Relaxed point defects in SrGeO3 (P-1)

Each is one defect in a periodic cell, named by the atoms that it adds and removes. Nearby atoms may have rearranged, and its site needn't be the most stable one. Unless it was free, the lattice is the bulk crystal's, which may come from another functional.

One interstitial H atom (Ge12HO36Sr12, charge -1), loosely relaxed in r2SCAN:
61
Lattice="6.7034 7.627 0.0005 -2.4485 7.4491 7.5089 7.8621 -0.1785 7.5092" pbc="T T T"
O 3.424 5.738 1.502
O 1.521 1.318 1.635
Sr 5.663 4.324 1.788
O 6.621 6.548 1.92
Ge 0.704 2.873 2.015
Ge 8.22 7.197 2.041
Sr 3.46 1.831 3.506
O 1.46 3.456 3.483
O 9.103 7.073 3.545
O 3.638 7.918 3.768
O 4.614 3.979 3.995
Sr 2.659 5.661 4.013
H 4.295 9.867 5.14
Ge 4.505 8.232 5.303
Ge 5.318 4.695 5.454
O 7.054 4.715 5.512
O 6.244 8.418 5.544
O 5.238 12.427 5.492
O 4.56 6.274 5.672
Sr 6.996 10.712 5.651
Sr -0.413 7.004 5.796
Sr 8.066 6.966 5.802
O 9.368 9.302 5.928
O 1.524 5.327 6.169
O 10.051 5.336 6.186
O 12.093 8.545 6.71
O 4.67 3.7 6.835
O 3.348 8.278 6.758
O 2.868 11.228 6.854
Ge 2.128 9.576 7.045
Ge 10.685 9.663 7.008
Ge 1.461 5.27 7.908
Ge 9.96 5.266 7.927
O 9.161 3.656 8.13
O 7.375 11.279 8.117
O 0.103 6.44 8.203
O 8.593 6.423 8.22
O 2.039 9.539 8.796
O 10.593 9.546 8.752
O 2.765 5.56 9.024
Sr 4.024 7.858 9.116
Sr 12.546 7.87 9.117
O 7.618 8.769 9.177
Sr 5.04 4.164 9.286
O 5.048 10.122 9.43
O 6.848 2.515 9.498
O 5.97 6.393 9.486
Ge 6.764 10.315 9.502
Ge 7.581 7.021 9.575
Sr 9.557 9.272 10.997
O 7.49 10.911 10.981
O 8.473 6.897 11.072
O 3.008 7.782 11.384
O 10.609 11.504 11.458
Sr 8.646 13.07 11.481
Ge 3.914 7.661 12.881
O 5.526 8.297 12.928
Ge 11.395 11.964 12.962
Sr 6.41 10.541 13.185
O 10.577 13.556 13.339
O 8.653 9.166 13.449

One interstitial H atom (Ge12HO36Sr12, atomic moments summing to 0.6 μB), relaxed in r2SCAN:
61
Lattice="6.7034 7.627 0.0005 -2.4485 7.4491 7.5089 7.8621 -0.1785 7.5092" pbc="T T T"
O 3.403 5.805 1.519
O 1.5 1.339 1.653
Sr 5.649 4.357 1.74
Ge 0.693 2.903 2.023
O 6.592 6.576 1.973
Ge 8.2 7.214 2.038
Sr 3.441 1.817 3.484
O 1.446 3.452 3.507
O 9.105 7.068 3.528
O 4.594 3.977 3.945
O 3.636 7.982 3.911
Sr 2.601 5.616 3.973
H 4.481 10.009 4.652
Ge 5.342 4.542 5.428
Ge 4.54 7.869 5.413
O 7.06 4.691 5.491
O 6.164 8.47 5.52
O 5.262 12.355 5.476
Sr 7.088 10.718 5.716
O 4.535 6.107 5.772
Sr -0.441 6.981 5.761
Sr 8.063 6.956 5.764
O 9.342 9.254 5.934
O 1.537 5.364 6.182
O 10.048 5.363 6.186
O 4.687 3.586 6.803
O 3.511 8.403 6.782
O 12.054 8.449 6.775
O 2.911 11.202 6.801
Ge 2.148 9.575 7.034
Ge 10.654 9.575 7.033
Ge 1.446 5.32 7.925
Ge 9.951 5.317 7.929
O 9.195 3.689 8.159
O 0.056 6.459 8.181
O 8.563 6.457 8.185
O 7.394 11.318 8.157
O 2.051 9.533 8.777
O 10.563 9.525 8.777
O 2.757 5.63 9.026
Sr 5.006 4.183 9.24
Sr 4.042 7.924 9.203
Sr 12.55 7.919 9.185
O 7.564 8.792 9.172
O 6.837 2.565 9.48
O 5.949 6.401 9.483
O 5.035 10.194 9.475
Ge 6.752 10.356 9.531
Ge 7.557 7.038 9.551
O 8.47 6.893 11.037
Sr 9.499 9.274 10.986
O 7.505 10.912 11.013
O 2.99 7.823 11.432
O 10.632 11.465 11.447
Sr 8.653 13.082 11.48
Ge 3.903 7.677 12.918
Ge 11.407 11.99 12.934
O 5.51 8.318 12.98
Sr 6.447 10.538 13.222
O 10.597 13.555 13.312
O 8.699 9.097 13.439
